Relaxed structures: Pm-3m SmRh(110) on Fdd2 Ba3P4(010)

8 cells of SmRh(110) on 3 of Ba3P4(010), with [1-11] along [103]; the film is strained by +3.9% and −2.7% in the plane and −0.2% along its normal. The learned potential PET-MAD placed the film on the substrate, for up to three pairs of terminations. DFT then relaxed up to 6 Å on each side of the interface, with the rest of the substrate held and the rest of the film rigid, and the same atoms of each slab alone.

The interface (45 Ba, 60 P, 40 Rh and 40 Sm atoms), relaxed in r2SCAN+rVV10:
185
Lattice="-9.2758 -7.4118 0 9.2758 -7.4118 0 0 0 46.08" pbc="T T F"
Ba -4.43 -10.944 6.729
Ba 1.754 -10.944 6.729
Ba -1.338 -3.532 6.729
P -1.358 -9.756 6.797
P 4.825 -9.756 6.797
P 1.734 -2.344 6.797
P -6.222 -8.578 8.127
P -0.038 -8.578 8.127
P 6.146 -8.578 8.127
P -6.206 -6.281 8.072
P -0.022 -6.281 8.072
P 6.161 -6.281 8.072
Ba -3.05 -7.55 8.358
Ba 3.134 -7.55 8.358
Ba 0.042 -0.138 8.358
P 1.713 -12.536 9.471
P -1.379 -5.125 9.471
P 4.805 -5.125 9.471
Ba -1.422 -11.255 9.672
Ba -4.513 -3.843 9.672
Ba 1.67 -3.843 9.672
Ba -6.131 -7.476 11.224
Ba 0.053 -7.476 11.224
Ba 6.237 -7.476 11.224
P -2.956 -8.862 11.329
P 3.228 -8.862 11.329
P 0.136 -1.451 11.329
Ba -4.635 -11.118 12.735
Ba 1.549 -11.118 12.735
P -1.584 -9.964 12.679
P 4.6 -9.964 12.679
Ba -1.543 -3.706 12.735
P 1.508 -2.552 12.679
P -1.584 -12.271 12.791
P -4.676 -4.859 12.791
P 1.508 -4.859 12.791
P -6.054 -5.977 14.128
P 0.13 -5.977 14.128
P 6.314 -5.977 14.128
Ba 0.053 -14.746 14.213
Ba -3.039 -7.334 14.213
Ba 3.145 -7.334 14.213
Ba -1.493 -11.04 15.812
Ba 4.691 -11.04 15.812
Ba 1.599 -3.628 15.812
P -4.508 -9.683 15.896
P 1.676 -9.683 15.896
P -1.416 -2.271 15.896
P -3.13 -8.565 17.233
P 3.054 -8.565 17.233
P -0.038 -1.153 17.233
P -0.038 -13.67 17.346
Ba -6.181 -7.412 17.289
Ba 0.003 -7.412 17.289
Ba 6.187 -7.412 17.289
P -3.13 -6.258 17.346
P 3.054 -6.258 17.346
P -1.416 -12.553 18.682
P -4.508 -5.141 18.682
P 1.676 -5.141 18.682
Ba 1.599 -11.195 18.767
Ba -1.493 -3.784 18.767
Ba 4.691 -3.784 18.767
Ba -3.039 -7.49 20.366
Ba 3.145 -7.49 20.366
Ba 0.053 -0.078 20.366
P -6.054 -8.847 20.451
P 0.13 -8.847 20.451
P 6.314 -8.847 20.451
Ba -1.543 -11.118 21.844
P -4.676 -9.964 21.787
P 1.508 -9.964 21.787
Ba -4.635 -3.706 21.844
Ba 1.549 -3.706 21.844
P -1.584 -2.552 21.787
P 1.508 -12.271 21.9
P -1.584 -4.859 21.9
P 4.6 -4.859 21.9
Ba 0.033 -7.278 23.234
P -2.985 -5.96 23.238
P 3.197 -5.979 23.235
P 0.197 -13.405 23.31
Ba -6.134 -7.361 23.258
Ba 6.358 -7.356 23.334
P -1.55 -9.599 24.653
Ba 1.454 -10.961 24.862
P 4.942 -9.797 24.879
Ba 4.663 -3.733 24.902
Ba -1.354 -3.618 24.964
P 1.966 -2.118 25.33
Ba 3.108 -7.608 26
Ba -3.245 -7.412 26.12
P -0.212 -8.633 26.198
P 6.186 -6.54 26.394
P -0.26 -6.433 26.376
P 6.223 -8.773 26.452
Ba -8.87 -7.159 26.931
P -6.008 -9.271 27.249
Ba -1.955 -11.003 27.308
Ba 1.78 -4.559 27.456
Ba -4.89 -4.023 27.502
P -1.641 -5.279 27.867
P 4.814 -5.876 28.032
P 1.041 -11.381 28.053
P -5.69 -7.273 28.138
Sm -0.064 -7.552 29.322
Sm 6.957 -9.08 29.596
Sm -4.616 -10.9 29.798
Rh 1.349 -9.884 29.937
Sm 3.531 -8.115 29.873
Sm -3.358 -6.502 29.942
Rh -0.973 -4.255 29.863
Sm 2.29 -12.95 30.028
Sm 1.236 -2.437 29.95
Rh 5.764 -6.271 30.134
Sm -1.021 -12.072 30.152
Rh -2.282 -9.3 30.18
Rh 2.358 -5.345 30.208
Rh -5.728 -8.28 30.296
Rh 9.215 -7.373 30.267
Rh -4.58 -3.674 30.298
Sm 0.565 -5.09 32.248
Sm -0.466 -9.554 32.314
Rh 5.252 -8.657 32.272
Rh 1.823 -7.795 32.258
Sm -2.796 -4.043 32.342
Rh -0.507 -2.279 32.318
Rh -2.832 -11.544 32.433
Sm 2.948 -10.539 32.384
Rh -1.706 -6.871 32.354
Rh -5.115 -5.962 32.432
Sm 4.082 -5.877 32.401
Rh 2.944 -3.095 32.359
Rh 0.589 -12.415 32.458
Sm -3.94 -8.759 32.454
Sm -7.487 -7.768 32.504
Sm 7.548 -6.973 32.456
Rh 0.052 -14.749 34.813
Sm 2.371 -12.896 34.813
Sm -1.107 -11.969 34.813
Sm -4.586 -11.043 34.813
Rh 4.69 -11.043 34.813
Rh 1.212 -10.116 34.813
Rh -2.267 -9.19 34.813
Sm 7.009 -9.19 34.813
Rh -5.745 -8.263 34.813
Sm 3.531 -8.263 34.813
Sm 0.052 -7.337 34.813
Sm -3.426 -6.41 34.813
Rh 5.85 -6.41 34.813
Rh 2.371 -5.484 34.813
Rh -1.107 -4.557 34.813
Sm 1.212 -2.705 34.813
Sm 2.955 -10.58 37.141
Sm -0.523 -9.653 37.141
Sm -4.001 -8.727 37.141
Sm -7.48 -7.801 37.141
Sm 7.593 -6.874 37.141
Sm 4.115 -5.948 37.141
Sm 0.636 -5.021 37.141
Sm -2.842 -4.095 37.141
Rh 0.631 -12.433 37.233
Rh -2.847 -11.507 37.233
Rh 5.269 -8.727 37.233
Rh 1.79 -7.801 37.233
Rh -1.688 -6.875 37.233
Rh -5.166 -5.948 37.233
Rh 2.95 -3.169 37.233
Rh -0.528 -2.242 37.233
Rh 0.056 -14.754 39.263
Rh 4.693 -11.048 39.263
Rh 1.215 -10.122 39.263
Rh -2.263 -9.195 39.263
Rh -5.742 -8.269 39.263
Rh 5.853 -6.416 39.263
Rh 2.374 -5.49 39.263
Rh -1.104 -4.563 39.263
Sm 2.374 -12.893 39.557
Sm -1.104 -11.967 39.557
Sm -4.583 -11.041 39.557
Sm 7.012 -9.188 39.557
Sm 3.534 -8.261 39.557
Sm 0.055 -7.335 39.557
Sm -3.423 -6.408 39.557
Sm 1.215 -2.702 39.557

The strained slab of Pm-3m SmRh(110) alone (40 Rh and 40 Sm atoms), relaxed in r2SCAN+rVV10:
80
Lattice="-9.2758 -7.4118 0 9.2758 -7.4118 0 0 0 23.04" pbc="T T F"
Sm -1.079 -11.984 6.56
Sm -4.558 -11.057 6.56
Sm 3.558 -8.278 6.56
Sm 0.08 -7.351 6.56
Sm -3.398 -6.425 6.56
Sm -6.877 -5.498 6.56
Sm 1.239 -2.719 6.56
Sm -2.239 -1.792 6.56
Rh 1.239 -10.131 6.978
Rh -2.239 -9.204 6.978
Rh -5.717 -8.277 6.978
Rh -9.196 -7.351 6.978
Rh 5.877 -6.425 6.978
Rh 2.399 -5.498 6.978
Rh -1.079 -4.572 6.978
Rh -4.558 -3.645 6.978
Rh 0.66 -12.447 9.027
Rh -2.819 -11.521 9.027
Rh 5.297 -8.741 9.027
Rh 1.819 -7.815 9.027
Rh -1.659 -6.888 9.027
Rh -5.138 -5.962 9.027
Rh 2.979 -3.182 9.027
Rh -0.5 -2.256 9.027
Sm 2.979 -10.594 9.103
Sm -0.5 -9.668 9.103
Sm -3.978 -8.741 9.103
Sm -7.457 -7.815 9.103
Sm 7.616 -6.888 9.103
Sm 4.138 -5.962 9.103
Sm 0.66 -5.035 9.103
Sm -2.819 -4.109 9.103
Sm -1.08 -11.985 11.52
Sm -4.558 -11.058 11.52
Rh 1.239 -10.132 11.52
Rh -2.239 -9.205 11.52
Rh -5.718 -8.279 11.52
Sm 3.558 -8.279 11.52
Rh -9.196 -7.352 11.52
Sm 0.08 -7.352 11.52
Sm -3.399 -6.426 11.52
Rh 5.877 -6.426 11.52
Sm -6.877 -5.499 11.52
Rh 2.399 -5.499 11.52
Rh -1.08 -4.573 11.52
Rh -4.558 -3.646 11.52
Sm 1.239 -2.72 11.52
Sm -2.239 -1.793 11.52
Sm 2.983 -10.595 13.848
Sm -0.496 -9.669 13.848
Sm -3.974 -8.742 13.848
Sm -7.452 -7.816 13.848
Sm 7.621 -6.889 13.848
Sm 4.142 -5.963 13.848
Sm 0.664 -5.036 13.848
Sm -2.815 -4.11 13.848
Rh 0.658 -12.449 13.94
Rh -2.82 -11.522 13.94
Rh 5.296 -8.743 13.94
Rh 1.818 -7.816 13.94
Rh -1.661 -6.89 13.94
Rh -5.139 -5.963 13.94
Rh 2.977 -3.184 13.94
Rh -0.501 -2.257 13.94
Rh 1.242 -10.137 15.97
Rh -2.236 -9.211 15.97
Rh -5.714 -8.284 15.97
Rh -9.193 -7.358 15.97
Rh 5.88 -6.431 15.97
Rh 2.402 -5.505 15.97
Rh -1.076 -4.578 15.97
Rh -4.555 -3.652 15.97
Sm -1.077 -11.982 16.264
Sm -4.555 -11.056 16.264
Sm 3.561 -8.276 16.264
Sm 0.083 -7.35 16.264
Sm -3.396 -6.423 16.264
Sm -6.874 -5.497 16.264
Sm 1.242 -2.717 16.264
Sm -2.236 -1.791 16.264
